Relaxed structures from a DFT study of these cases:
- a 2-atom Ta cluster on hydroxylated α-Al2O3(0001), with 15.3 bridging OH per nm²
- a single Ta adatom on hydroxylated α-Al2O3(0001), with 15.3 bridging OH per nm²
- a 3-atom Ta cluster on hydroxylated α-Al2O3(0001), with 15.3 bridging OH per nm²
- a 4-atom Ta cluster on hydroxylated α-Al2O3(0001), with 15.3 bridging OH per nm²
- a 5-atom Ta cluster on hydroxylated α-Al2O3(0001), with 15.3 bridging OH per nm²
- a 6-atom Ta cluster on hydroxylated α-Al2O3(0001), with 15.3 bridging OH per nm²

They can include metastable forms and reference structures, such as a clean host or a free molecule. Learned potentials proposed many of the starting structures, and made any amorphous part.

A slab (Al49H21O84Ta4), relaxed in PBEsol with the first 35 atoms held:
158
Lattice="12.5758 0 0 -6.2879 10.891 0 0 0 26" pbc="T T F"
Al 0.001 0 2
Al 8.085 1.556 2
Al 3.594 3.112 2
Al -0.897 4.668 2
Al 7.187 6.224 2
Al 2.696 7.78 2
Al -1.796 9.336 2
O 11.002 0.59 2.137
O 1.299 1.069 2.137
O 3.871 1.453 2.137
O 6.511 2.146 2.137
O 9.383 2.625 2.137
O -0.621 3.009 2.137
O 2.019 3.702 2.137
O 4.892 4.181 2.137
O 7.464 4.565 2.137
O -2.472 5.258 2.137
O 0.401 5.737 2.137
O 2.972 6.121 2.137
O 5.612 6.814 2.137
O -4.091 7.293 2.137
O -1.519 7.677 2.137
O 1.121 8.369 2.137
O 3.994 8.848 2.137
O 6.565 9.233 2.137
O -3.37 9.925 2.137
O -0.498 10.404 2.137
O 2.074 10.788 2.137
Al 5.39 1.038 3.002
Al 0.899 2.594 3.002
Al 8.984 4.149 3.002
Al 4.492 5.705 3.002
Al 0.001 7.261 3.002
Al -4.49 8.817 3.002
Al 3.594 10.373 3.002
Al 2.696 0.516 3.291
Al 10.778 2.074 3.292
Al 6.292 3.633 3.292
Al 1.798 5.19 3.291
Al -2.695 6.744 3.293
Al 5.391 8.298 3.296
Al 0.899 9.853 3.295
O 4.277 0.066 4.29
O 6.787 0.556 4.29
O 9.601 0.931 4.294
O -0.218 1.619 4.286
O 2.294 2.113 4.283
O 5.112 2.489 4.284
O 7.867 3.179 4.289
O 10.379 3.667 4.283
O 0.615 4.041 4.29
O 3.38 4.737 4.285
O 5.892 5.228 4.287
O 8.702 5.601 4.287
O -1.117 6.291 4.284
O 1.401 6.779 4.292
O 4.208 7.156 4.294
O 6.971 7.848 4.29
O -3.093 8.339 4.288
O -0.279 8.712 4.291
O 2.477 9.401 4.294
O 4.986 9.894 4.293
O -4.772 10.272 4.29
Al 3.599 3.11 5.138
Al 8.085 1.554 5.169
Al -0.908 4.667 5.158
Al 7.193 6.225 5.174
Al 2.696 7.781 5.178
Al -1.795 9.331 5.173
Al 6.287 10.888 5.161
Al 5.394 1.032 5.624
Al 0.891 2.6 5.608
Al 8.976 4.153 5.623
Al 4.504 5.714 5.622
Al -0.007 7.263 5.624
Al -4.495 8.814 5.628
Al 3.588 10.367 5.636
O 8.359 0.117 6.49
O 11.185 0.486 6.514
O 1.098 0.986 6.49
O 3.865 1.671 6.466
O 6.694 2.033 6.486
O 9.185 2.518 6.48
O -0.641 3.198 6.479
O 2.238 3.602 6.466
O 4.727 4.082 6.481
O 7.467 4.795 6.484
O -2.284 5.139 6.481
O 0.207 5.615 6.458
O 2.981 6.327 6.498
O 5.803 6.707 6.49
O 8.308 7.187 6.487
O -1.519 7.905 6.485
O 1.308 8.243 6.496
O 3.804 8.735 6.499
O 6.554 9.461 6.47
O -3.184 9.815 6.487
O -0.685 10.298 6.496
Al 2.684 0.505 7.399
Al 10.724 2.066 7.414
Al 6.325 3.636 7.439
Al 1.783 5.186 7.365
Al -2.679 6.741 7.422
Al 5.391 8.296 7.431
Al 0.902 9.842 7.426
Al 12.564 0.008 7.743
Al 3.669 3.127 7.692
Al -0.915 4.669 7.739
Al 8.042 1.568 7.76
Al 7.176 6.253 7.766
Al 2.666 7.776 7.783
Al -1.823 9.374 7.771
H 1.637 2.671 8.462
O 0.682 4.082 8.473
O 6.918 0.431 8.641
O 9.588 1.092 8.616
O 2.432 2.072 8.592
O 5.152 2.625 8.577
O -2.018 3.533 8.647
O 6.022 5.12 8.627
O 8.725 5.752 8.594
O -1.293 6.192 8.646
O 1.515 6.604 8.603
O 4.219 7.297 8.611
O -2.942 8.222 8.641
O -0.282 8.867 8.607
O 5.136 9.789 8.648
O -4.755 10.437 8.57
O 4.054 0.05 8.664
H 4.829 0.666 8.659
H 0.08 2.377 8.688
O 7.688 3.109 8.653
H 8.456 3.729 8.671
H 3.991 5.28 8.688
H -0.526 6.814 8.664
O 6.771 7.782 8.656
H 7.523 8.421 8.694
O 2.264 9.306 8.675
H 3.031 9.926 8.709
O -0.412 1.52 8.788
O 3.235 4.627 8.751
H 7.314 0.158 9.484
H 9.729 1.435 9.514
H 5.096 2.862 9.537
H -1.657 3.34 9.546
H 0.901 4.205 9.485
H 6.315 4.816 9.503
H 8.896 5.985 9.517
H 1.691 6.297 9.521
H 4.376 7.554 9.531
H -2.558 7.94 9.487
H -0.09 9.115 9.521
H 5.551 9.531 9.493
H -4.731 10.787 9.517
Ta 2.566 1.843 10.734
Ta 3.087 4.203 11.012
Ta 0.178 1.462 11.083
Ta 0.843 3.676 11.7

A slab (Al49H21O84Ta4), relaxed in rev-vdW-DF2 with the first 35 atoms held:
158
Lattice="12.5758 0 0 -6.2879 10.891 0 0 0 26" pbc="T T F"
Al 0.001 0 2
Al 8.085 1.556 2
Al 3.594 3.112 2
Al -0.897 4.668 2
Al 7.187 6.224 2
Al 2.696 7.78 2
Al -1.796 9.336 2
O 11.002 0.59 2.137
O 1.299 1.069 2.137
O 3.871 1.453 2.137
O 6.511 2.146 2.137
O 9.383 2.625 2.137
O -0.621 3.009 2.137
O 2.019 3.702 2.137
O 4.892 4.181 2.137
O 7.464 4.565 2.137
O -2.472 5.258 2.137
O 0.401 5.737 2.137
O 2.972 6.121 2.137
O 5.612 6.814 2.137
O -4.091 7.293 2.137
O -1.519 7.677 2.137
O 1.121 8.369 2.137
O 3.994 8.848 2.137
O 6.565 9.233 2.137
O -3.37 9.925 2.137
O -0.498 10.404 2.137
O 2.074 10.788 2.137
Al 5.39 1.038 3.002
Al 0.899 2.594 3.002
Al 8.984 4.149 3.002
Al 4.492 5.705 3.002
Al 0.001 7.261 3.002
Al -4.49 8.817 3.002
Al 3.594 10.373 3.002
Al 2.696 0.516 3.299
Al 10.778 2.074 3.3
Al 6.292 3.632 3.3
Al 1.798 5.19 3.299
Al -2.695 6.744 3.3
Al 5.391 8.298 3.304
Al 0.899 9.853 3.303
O 4.275 0.066 4.301
O 6.789 0.556 4.299
O 9.6 0.932 4.303
O -0.219 1.619 4.297
O 2.296 2.113 4.294
O 5.11 2.49 4.294
O 7.866 3.178 4.298
O 10.381 3.667 4.293
O 0.615 4.042 4.301
O 3.378 4.735 4.295
O 5.893 5.228 4.298
O 8.702 5.602 4.297
O -1.117 6.29 4.294
O 1.403 6.779 4.301
O 4.208 7.157 4.303
O 6.97 7.847 4.3
O -3.092 8.338 4.297
O -0.281 8.713 4.301
O 2.477 9.4 4.304
O 4.988 9.894 4.302
O -4.772 10.274 4.301
Al 8.085 1.555 5.182
Al 3.598 3.111 5.155
Al -0.907 4.668 5.172
Al 7.193 6.225 5.187
Al 2.696 7.78 5.191
Al -1.795 9.331 5.187
Al 6.287 10.888 5.176
Al 5.395 1.032 5.641
Al 0.891 2.6 5.626
Al 8.977 4.153 5.639
Al 4.504 5.714 5.638
Al -0.006 7.264 5.641
Al -4.494 8.814 5.644
Al 3.587 10.367 5.652
O 8.357 0.114 6.511
O 11.184 0.487 6.531
O 1.102 0.987 6.513
O 3.865 1.67 6.491
O 6.694 2.036 6.503
O 9.187 2.518 6.499
O -0.639 3.198 6.501
O 2.234 3.602 6.491
O 4.727 4.083 6.502
O 7.467 4.793 6.503
O -2.285 5.141 6.5
O 0.209 5.617 6.479
O 2.981 6.325 6.518
O 5.802 6.708 6.509
O 8.309 7.188 6.508
O -1.52 7.901 6.506
O 1.307 8.246 6.514
O 3.807 8.736 6.518
O 6.555 9.46 6.492
O -3.185 9.817 6.505
O -0.683 10.298 6.517
Al 2.686 0.505 7.424
Al 10.725 2.065 7.438
Al 1.785 5.188 7.394
Al 6.326 3.636 7.46
Al -2.679 6.74 7.45
Al 5.392 8.296 7.457
Al 0.902 9.841 7.454
Al 3.667 3.129 7.722
Al 12.562 0.008 7.769
Al 8.043 1.566 7.785
Al -0.915 4.669 7.763
Al 7.177 6.253 7.791
Al 2.669 7.779 7.807
Al -1.822 9.372 7.797
H 1.65 2.657 8.518
O 0.677 4.098 8.517
O 9.586 1.091 8.644
O 2.445 2.069 8.642
O 5.154 2.628 8.603
O 8.723 5.754 8.625
O 1.518 6.614 8.632
O 4.218 7.3 8.641
O -0.282 8.867 8.638
O -4.756 10.439 8.595
O 4.057 0.043 8.694
O 6.912 0.437 8.667
H 4.831 0.656 8.699
H 0.088 2.355 8.73
O 7.688 3.106 8.682
O -2.026 3.539 8.668
H 8.454 3.721 8.714
O 6.024 5.121 8.654
H 3.987 5.279 8.719
O -1.293 6.19 8.678
H -0.532 6.812 8.711
O 6.772 7.779 8.687
O -2.949 8.228 8.667
H 7.522 8.414 8.736
O 2.266 9.305 8.704
O 5.133 9.791 8.674
O -0.42 1.514 8.814
O 3.235 4.628 8.778
H 3.029 9.925 8.753
H 7.263 0.192 9.538
H 0.875 4.234 9.521
H 6.296 4.846 9.546
H -2.611 7.975 9.541
H 5.509 9.551 9.54
H -4.715 10.752 9.546
H 9.719 1.409 9.552
H 5.143 2.851 9.563
H -1.699 3.355 9.577
H 8.893 5.963 9.554
H 1.689 6.334 9.556
H 4.374 7.541 9.567
H -0.094 9.089 9.56
Ta 2.567 1.845 10.818
Ta 3.086 4.22 11.095
Ta 0.167 1.455 11.177
Ta 0.829 3.689 11.782

A slab (Al49H21O84Ta4), relaxed in PBEsol with the first 35 atoms held:
158
Lattice="12.5758 0 0 -6.2879 10.891 0 0 0 26" pbc="T T F"
Al 0.001 0 2
Al 8.085 1.556 2
Al 3.594 3.112 2
Al -0.897 4.668 2
Al 7.187 6.224 2
Al 2.696 7.78 2
Al -1.796 9.336 2
O 11.002 0.59 2.137
O 1.299 1.069 2.137
O 3.871 1.453 2.137
O 6.511 2.146 2.137
O 9.383 2.625 2.137
O -0.621 3.009 2.137
O 2.019 3.702 2.137
O 4.892 4.181 2.137
O 7.464 4.565 2.137
O -2.472 5.258 2.137
O 0.401 5.737 2.137
O 2.972 6.121 2.137
O 5.612 6.814 2.137
O -4.091 7.293 2.137
O -1.519 7.677 2.137
O 1.121 8.369 2.137
O 3.994 8.848 2.137
O 6.565 9.233 2.137
O -3.37 9.925 2.137
O -0.498 10.404 2.137
O 2.074 10.788 2.137
Al 5.39 1.038 3.002
Al 0.899 2.594 3.002
Al 8.984 4.149 3.002
Al 4.492 5.705 3.002
Al 0.001 7.261 3.002
Al -4.49 8.817 3.002
Al 3.594 10.373 3.002
Al 2.696 0.519 3.288
Al 10.777 2.075 3.291
Al 6.291 3.632 3.294
Al 1.798 5.189 3.295
Al -2.696 6.742 3.293
Al 5.389 8.297 3.293
Al 0.899 9.853 3.294
O 4.279 0.07 4.285
O 6.788 0.558 4.287
O 9.597 0.932 4.286
O -0.219 1.627 4.284
O 2.297 2.116 4.289
O 5.11 2.49 4.285
O 7.867 3.182 4.289
O 10.381 3.668 4.29
O 0.613 4.045 4.296
O 3.375 4.737 4.293
O 5.89 5.229 4.293
O 8.702 5.599 4.287
O -1.114 6.291 4.296
O 1.396 6.777 4.293
O 4.21 7.156 4.291
O 6.968 7.847 4.288
O -3.095 8.334 4.281
O -0.281 8.71 4.291
O 2.475 9.4 4.292
O 4.984 9.892 4.282
O -4.776 10.273 4.283
Al 6.278 10.888 5.145
Al 8.087 1.558 5.166
Al 3.599 3.118 5.16
Al -0.908 4.668 5.17
Al 7.192 6.226 5.174
Al 2.696 7.777 5.172
Al -1.796 9.33 5.157
Al 5.404 1.035 5.615
Al 0.887 2.608 5.612
Al 8.977 4.158 5.626
Al 4.501 5.713 5.633
Al -0.007 7.255 5.637
Al -4.5 8.808 5.619
Al 3.581 10.369 5.628
O -3.174 9.829 6.439
O 8.35 0.121 6.48
O 11.182 0.491 6.473
O 1.097 0.986 6.476
O 3.879 1.681 6.47
O 6.693 2.039 6.482
O 9.182 2.518 6.476
O -0.631 3.217 6.502
O 2.207 3.577 6.499
O 4.716 4.072 6.485
O 7.464 4.796 6.487
O -2.287 5.148 6.489
O 0.224 5.61 6.5
O 2.978 6.342 6.489
O 5.797 6.715 6.506
O 8.298 7.182 6.479
O -1.53 7.899 6.492
O 1.301 8.248 6.493
O 3.801 8.742 6.49
O 6.548 9.461 6.46
O -0.683 10.3 6.491
Al 2.701 0.531 7.303
Al 10.727 2.061 7.402
Al 6.308 3.639 7.425
Al 1.822 5.176 7.405
Al 5.371 8.309 7.448
Al 0.905 9.849 7.428
Al -2.699 6.748 7.457
Al 12.553 0.013 7.714
Al -0.923 4.683 7.75
Al -1.795 9.355 7.742
Al 8.035 1.571 7.758
Al 3.626 3.12 7.754
Al 7.17 6.251 7.763
Al 2.659 7.79 7.764
H -4.576 9.449 8.502
O -4.704 10.438 8.508
O 4.048 0.014 8.649
O 6.906 0.438 8.641
O 9.581 1.079 8.587
O 5.149 2.623 8.587
O 10.503 3.548 8.615
O 0.63 4.09 8.632
O 6.03 5.113 8.645
O 8.706 5.778 8.626
O 1.533 6.62 8.642
O 4.192 7.34 8.648
O 6.806 7.819 8.59
O -2.976 8.281 8.579
O -0.27 8.863 8.596
O 5.148 9.806 8.632
H 4.809 0.651 8.701
O -0.447 1.528 8.697
O 2.516 1.953 8.687
H 0.096 2.354 8.669
O 7.674 3.111 8.653
H 8.45 3.722 8.667
O 3.174 4.633 8.652
H 3.935 5.259 8.718
O -1.316 6.194 8.661
H -0.585 6.853 8.715
O 2.267 9.324 8.658
H 3.038 9.941 8.679
H 1.725 2.515 8.834
H 7.289 0.152 9.487
H 9.757 1.274 9.521
H 5.257 2.814 9.53
H -1.822 3.331 9.529
H 0.748 4.426 9.538
H 6.419 4.8 9.479
H 8.902 6.065 9.531
H 1.953 6.344 9.474
H 4.298 7.715 9.538
H -0.136 9.082 9.529
H 6.754 7.984 9.561
H -3.112 8.334 9.552
H 5.446 9.72 9.591
Ta 2.408 0.285 10.449
Ta 0.014 0.818 11.072
Ta -5.256 9.579 11.946
Ta 1.741 0.892 12.925

A slab (Al49H21O84Ta4), relaxed in rev-vdW-DF2 with the first 35 atoms held:
158
Lattice="12.5758 0 0 -6.2879 10.891 0 0 0 26" pbc="T T F"
Al 0.001 0 2
Al 8.085 1.556 2
Al 3.594 3.112 2
Al -0.897 4.668 2
Al 7.187 6.224 2
Al 2.696 7.78 2
Al -1.796 9.336 2
O 11.002 0.59 2.137
O 1.299 1.069 2.137
O 3.871 1.453 2.137
O 6.511 2.146 2.137
O 9.383 2.625 2.137
O -0.621 3.009 2.137
O 2.019 3.702 2.137
O 4.892 4.181 2.137
O 7.464 4.565 2.137
O -2.472 5.258 2.137
O 0.401 5.737 2.137
O 2.972 6.121 2.137
O 5.612 6.814 2.137
O -4.091 7.293 2.137
O -1.519 7.677 2.137
O 1.121 8.369 2.137
O 3.994 8.848 2.137
O 6.565 9.233 2.137
O -3.37 9.925 2.137
O -0.498 10.404 2.137
O 2.074 10.788 2.137
Al 5.39 1.038 3.002
Al 0.899 2.594 3.002
Al 8.984 4.149 3.002
Al 4.492 5.705 3.002
Al 0.001 7.261 3.002
Al -4.49 8.817 3.002
Al 3.594 10.373 3.002
Al 2.696 0.519 3.297
Al 10.778 2.075 3.299
Al 6.291 3.632 3.302
Al 1.798 5.189 3.303
Al -2.695 6.742 3.301
Al 5.389 8.297 3.301
Al 0.899 9.853 3.302
O 4.278 0.068 4.295
O 6.79 0.558 4.297
O 9.598 0.933 4.296
O -0.219 1.625 4.295
O 2.299 2.115 4.299
O 5.11 2.491 4.295
O 7.867 3.18 4.299
O 10.383 3.667 4.299
O 0.613 4.046 4.305
O 3.375 4.735 4.303
O 5.892 5.228 4.303
O 8.702 5.601 4.297
O -1.114 6.289 4.305
O 1.399 6.777 4.303
O 4.21 7.157 4.301
O 6.968 7.846 4.299
O -3.093 8.334 4.291
O -0.281 8.712 4.299
O 2.475 9.399 4.301
O 4.987 9.891 4.292
O -4.776 10.273 4.294
Al 8.088 1.558 5.182
Al 3.6 3.117 5.175
Al -0.906 4.668 5.185
Al 7.192 6.225 5.187
Al 2.696 7.777 5.186
Al -1.795 9.33 5.171
Al 6.279 10.888 5.163
Al 5.405 1.036 5.632
Al 0.888 2.607 5.629
Al 8.979 4.156 5.643
Al 4.501 5.712 5.649
Al -4.499 8.808 5.636
Al 3.582 10.368 5.644
Al -0.004 7.255 5.651
O 8.351 0.118 6.502
O 11.183 0.487 6.494
O 1.101 0.984 6.499
O 3.88 1.678 6.49
O 6.694 2.04 6.503
O 9.188 2.518 6.497
O -0.629 3.217 6.522
O 2.206 3.58 6.519
O 4.719 4.073 6.506
O 7.465 4.794 6.508
O -2.287 5.149 6.508
O 0.226 5.613 6.52
O 2.977 6.34 6.51
O 5.797 6.714 6.525
O 8.3 7.183 6.501
O -1.526 7.897 6.509
O 1.301 8.25 6.512
O 3.804 8.742 6.51
O 6.552 9.458 6.488
O -3.177 9.828 6.466
O -0.68 10.3 6.51
Al 2.701 0.532 7.335
Al 10.735 2.058 7.43
Al 1.821 5.177 7.434
Al 6.309 3.638 7.453
Al -2.695 6.748 7.476
Al 5.374 8.307 7.469
Al 0.907 9.849 7.455
Al 12.556 0.015 7.747
Al 8.04 1.571 7.785
Al 3.627 3.122 7.78
Al -0.921 4.681 7.777
Al 7.175 6.249 7.787
Al 2.662 7.79 7.788
Al -1.793 9.354 7.765
O 9.582 1.076 8.617
O 5.149 2.63 8.619
O 10.504 3.551 8.646
O 6.81 7.815 8.625
O -2.975 8.28 8.61
O -0.271 8.866 8.628
H -4.579 9.459 8.567
O -4.708 10.445 8.566
O 4.057 0.012 8.675
O 6.902 0.444 8.666
H 4.82 0.641 8.731
O -0.453 1.519 8.72
O 2.517 1.958 8.713
H 0.106 2.326 8.724
O 7.678 3.108 8.684
H 8.449 3.717 8.713
O 0.631 4.106 8.666
O 3.175 4.633 8.681
O 6.03 5.119 8.674
O 8.711 5.777 8.651
O -1.313 6.196 8.691
O 1.529 6.631 8.669
O 4.195 7.337 8.675
O 2.269 9.32 8.688
O 5.146 9.804 8.657
H 3.033 9.94 8.724
H 3.931 5.259 8.762
H -0.578 6.844 8.753
H 1.728 2.518 8.864
H 7.242 0.187 9.538
H 6.382 4.827 9.53
H 1.908 6.378 9.527
H 9.757 1.261 9.554
H 5.253 2.804 9.567
H -1.831 3.344 9.564
H 0.744 4.434 9.575
H 8.904 6.028 9.567
H 4.285 7.685 9.578
H 6.724 7.925 9.597
H -3.012 8.266 9.589
H -0.131 9.068 9.564
H 5.413 9.714 9.611
Ta 2.451 0.292 10.524
Ta 0.067 0.817 11.265
Ta -5.147 9.572 12.083
Ta 1.889 0.905 13.035

A slab (Al49H21O84Ta5, net moment 3 μB), relaxed in r2SCAN+rVV10 with the first 35 atoms held:
159
Lattice="12.5758 0 0 -6.2879 10.891 0 0 0 26" pbc="T T F"
Al 0.001 0 2
Al 8.085 1.556 2
Al 3.594 3.112 2
Al -0.897 4.668 2
Al 7.187 6.224 2
Al 2.696 7.78 2
Al -1.796 9.336 2
O 11.002 0.59 2.137
O 1.299 1.069 2.137
O 3.871 1.453 2.137
O 6.511 2.146 2.137
O 9.383 2.625 2.137
O -0.621 3.009 2.137
O 2.019 3.702 2.137
O 4.892 4.181 2.137
O 7.464 4.565 2.137
O -2.472 5.258 2.137
O 0.401 5.737 2.137
O 2.972 6.121 2.137
O 5.612 6.814 2.137
O -4.091 7.293 2.137
O -1.519 7.677 2.137
O 1.121 8.369 2.137
O 3.994 8.848 2.137
O 6.565 9.233 2.137
O -3.37 9.925 2.137
O -0.498 10.404 2.137
O 2.074 10.788 2.137
Al 5.39 1.038 3.002
Al 0.899 2.594 3.002
Al 8.984 4.149 3.002
Al 4.492 5.705 3.002
Al 0.001 7.261 3.002
Al -4.49 8.817 3.002
Al 3.594 10.373 3.002
Al 2.696 0.519 3.276
Al 10.778 2.075 3.279
Al 6.291 3.632 3.281
Al 1.798 5.189 3.282
Al -2.695 6.742 3.281
Al 5.389 8.296 3.281
Al 0.9 9.853 3.281
O 4.279 0.066 4.277
O 6.79 0.559 4.279
O 9.597 0.931 4.279
O -0.218 1.624 4.275
O 2.297 2.116 4.278
O 5.109 2.49 4.273
O 7.869 3.18 4.279
O 10.382 3.669 4.28
O 0.611 4.043 4.285
O 3.378 4.736 4.281
O 5.891 5.231 4.282
O 8.701 5.6 4.279
O -1.112 6.289 4.286
O 1.398 6.779 4.284
O 4.209 7.156 4.282
O 6.971 7.845 4.28
O -3.093 8.336 4.274
O -0.281 8.71 4.28
O 2.477 9.399 4.283
O 4.986 9.893 4.274
O -4.776 10.271 4.276
Al 3.6 3.118 5.142
Al -1.792 9.328 5.143
Al 6.278 10.888 5.131
Al 8.089 1.558 5.153
Al -0.906 4.668 5.158
Al 7.191 6.223 5.16
Al 2.696 7.777 5.16
Al 5.407 1.036 5.602
Al 0.89 2.61 5.599
Al 8.981 4.157 5.614
Al 4.499 5.713 5.621
Al -0.002 7.253 5.623
Al -4.5 8.805 5.605
Al 3.582 10.368 5.618
O 3.881 1.678 6.443
O 6.55 9.456 6.445
O -3.176 9.82 6.432
O 8.352 0.119 6.465
O 11.185 0.488 6.459
O 1.098 0.983 6.456
O 6.698 2.041 6.459
O 9.188 2.518 6.458
O -0.63 3.211 6.481
O 2.211 3.582 6.469
O 4.721 4.072 6.46
O 7.467 4.795 6.467
O -2.284 5.146 6.468
O 0.223 5.609 6.477
O 2.976 6.342 6.47
O 5.799 6.713 6.485
O 8.302 7.185 6.465
O -1.525 7.899 6.467
O 1.3 8.251 6.473
O 3.804 8.741 6.47
O -0.685 10.301 6.472
Al 2.701 0.53 7.27
Al 10.731 2.06 7.383
Al 6.311 3.639 7.407
Al 1.817 5.175 7.395
Al -2.691 6.747 7.424
Al 5.372 8.301 7.424
Al 0.903 9.849 7.413
Al 8.04 1.569 7.727
Al 3.635 3.13 7.713
Al -0.916 4.68 7.728
Al 7.178 6.247 7.736
Al 2.66 7.788 7.736
Al -1.796 9.354 7.713
Al 6.276 10.89 7.686
H -4.557 9.489 8.536
O -4.704 10.458 8.504
O 4.043 0.017 8.61
O 6.911 0.447 8.601
O 9.581 1.097 8.569
O 2.528 1.969 8.622
H 0.118 2.312 8.607
O 5.146 2.646 8.555
O 7.676 3.099 8.619
O -2.047 3.545 8.592
H 8.434 3.706 8.65
O 0.634 4.119 8.588
O 3.171 4.626 8.612
O 6.045 5.116 8.61
O 8.713 5.786 8.588
O -1.317 6.194 8.627
O 1.534 6.633 8.602
O 4.19 7.349 8.614
O 6.801 7.803 8.571
O -2.962 8.276 8.572
O -0.282 8.89 8.579
O 2.261 9.313 8.629
O 5.157 9.804 8.594
H 4.809 0.623 8.665
O -0.431 1.51 8.667
H 3.912 5.249 8.706
H -0.579 6.822 8.691
H 3.013 9.927 8.674
H 1.767 2.529 8.832
H 7.213 0.208 9.481
H 9.707 1.322 9.494
H 5.243 2.791 9.498
H -1.812 3.37 9.509
H 0.746 4.342 9.521
H 6.37 4.83 9.467
H 8.9 6.004 9.502
H 1.863 6.384 9.47
H 4.275 7.68 9.512
H 6.716 7.906 9.528
H -2.842 8.163 9.521
H -0.153 9.093 9.506
H 5.404 9.721 9.539
Ta 2.488 0.446 10.426
Ta 0.042 1.077 11.041
Ta -5.199 10.038 12.295
Ta 1.845 1.69 12.692
Ta -2.777 10.665 12.725

A slab (Al49H21O84Ta5, net moment 1 μB), relaxed in r2SCAN+rVV10 with the first 35 atoms held:
159
Lattice="12.5758 0 0 -6.2879 10.891 0 0 0 26" pbc="T T F"
Al 0.001 0 2
Al 8.085 1.556 2
Al 3.594 3.112 2
Al -0.897 4.668 2
Al 7.187 6.224 2
Al 2.696 7.78 2
Al -1.796 9.336 2
O 11.002 0.59 2.137
O 1.299 1.069 2.137
O 3.871 1.453 2.137
O 6.511 2.146 2.137
O 9.383 2.625 2.137
O -0.621 3.009 2.137
O 2.019 3.702 2.137
O 4.892 4.181 2.137
O 7.464 4.565 2.137
O -2.472 5.258 2.137
O 0.401 5.737 2.137
O 2.972 6.121 2.137
O 5.612 6.814 2.137
O -4.091 7.293 2.137
O -1.519 7.677 2.137
O 1.121 8.369 2.137
O 3.994 8.848 2.137
O 6.565 9.233 2.137
O -3.37 9.925 2.137
O -0.498 10.404 2.137
O 2.074 10.788 2.137
Al 5.39 1.038 3.002
Al 0.899 2.594 3.002
Al 8.984 4.149 3.002
Al 4.492 5.705 3.002
Al 0.001 7.261 3.002
Al -4.49 8.817 3.002
Al 3.594 10.373 3.002
Al 2.696 0.519 3.276
Al 10.778 2.075 3.28
Al 6.29 3.632 3.281
Al 1.798 5.189 3.283
Al -2.695 6.742 3.282
Al 5.389 8.297 3.283
Al 0.9 9.852 3.282
O 4.281 0.063 4.277
O 6.79 0.559 4.28
O 9.597 0.932 4.28
O -0.219 1.622 4.274
O 2.297 2.114 4.276
O 5.108 2.489 4.271
O 7.869 3.179 4.279
O 10.382 3.67 4.279
O 0.609 4.042 4.284
O 3.378 4.734 4.278
O 5.892 5.231 4.28
O 8.699 5.6 4.278
O -1.113 6.288 4.284
O 1.399 6.779 4.283
O 4.208 7.156 4.281
O 6.971 7.845 4.28
O -3.093 8.338 4.275
O -0.282 8.711 4.281
O 2.477 9.399 4.282
O 4.987 9.896 4.277
O -4.775 10.272 4.278
Al 12.569 -0.001 5.137
Al 3.598 3.116 5.139
Al -1.792 9.328 5.147
Al 8.089 1.558 5.152
Al -0.907 4.668 5.158
Al 7.19 6.224 5.159
Al 2.697 7.777 5.161
Al 5.407 1.035 5.601
Al 0.887 2.609 5.6
Al 8.98 4.157 5.612
Al 4.498 5.712 5.619
Al -0.001 7.252 5.622
Al -4.498 8.808 5.607
Al 3.585 10.368 5.618
O 3.887 1.672 6.442
O 6.556 9.461 6.445
O -3.174 9.822 6.443
O 8.355 0.12 6.467
O 11.182 0.492 6.472
O 1.09 0.985 6.459
O 6.696 2.038 6.462
O 9.185 2.521 6.46
O -0.634 3.205 6.482
O 2.216 3.581 6.458
O 4.723 4.072 6.458
O 7.467 4.795 6.467
O -2.285 5.143 6.469
O 0.219 5.608 6.473
O 2.976 6.339 6.471
O 5.799 6.71 6.481
O 8.301 7.186 6.465
O -1.521 7.902 6.469
O 1.301 8.248 6.474
O 3.8 8.741 6.469
O -0.685 10.303 6.481
Al 2.697 0.534 7.279
Al 10.727 2.061 7.385
Al 6.31 3.639 7.403
Al 1.814 5.168 7.395
Al -2.689 6.746 7.414
Al 5.372 8.304 7.416
Al 0.908 9.846 7.408
Al 8.036 1.569 7.725
Al 3.635 3.127 7.704
Al -0.913 4.677 7.728
Al 7.176 6.249 7.735
Al 2.661 7.78 7.739
Al -1.795 9.36 7.722
Al 6.274 10.889 7.699
O -4.699 10.483 8.512
O 6.916 0.442 8.606
O 9.575 1.101 8.575
O 2.516 1.959 8.576
O 5.144 2.643 8.555
O 7.674 3.099 8.621
O -2.039 3.539 8.601
H 8.431 3.707 8.646
O 0.638 4.112 8.559
O 3.174 4.621 8.61
O 6.046 5.114 8.611
O 8.714 5.783 8.582
O -1.32 6.193 8.624
O 1.529 6.628 8.597
O 4.194 7.343 8.611
O 6.798 7.805 8.559
O -2.961 8.272 8.569
O -0.276 8.883 8.575
O 2.264 9.309 8.629
H -4.547 9.518 8.569
O 5.151 9.795 8.584
O 4.051 0.01 8.658
H 4.813 0.622 8.686
O -0.442 1.485 8.733
H 0.093 2.299 8.693
H 3.911 5.249 8.701
H -0.574 6.811 8.686
H 3.024 9.914 8.673
H 1.743 2.513 8.761
H 7.251 0.191 9.47
H 9.682 1.373 9.487
H 5.228 2.822 9.494
H -1.765 3.377 9.511
H 0.763 4.222 9.522
H 6.381 4.825 9.463
H 8.908 5.994 9.496
H 1.828 6.358 9.47
H 4.29 7.687 9.504
H 6.676 7.947 9.512
H -2.832 8.139 9.512
H -0.114 9.071 9.5
H 5.428 9.719 9.532
Ta 2.462 0.516 10.47
Ta 0.008 1.097 11.085
Ta -5.379 9.7 11.823
Ta 1.791 2.683 11.885
Ta 1.935 0.582 13.103
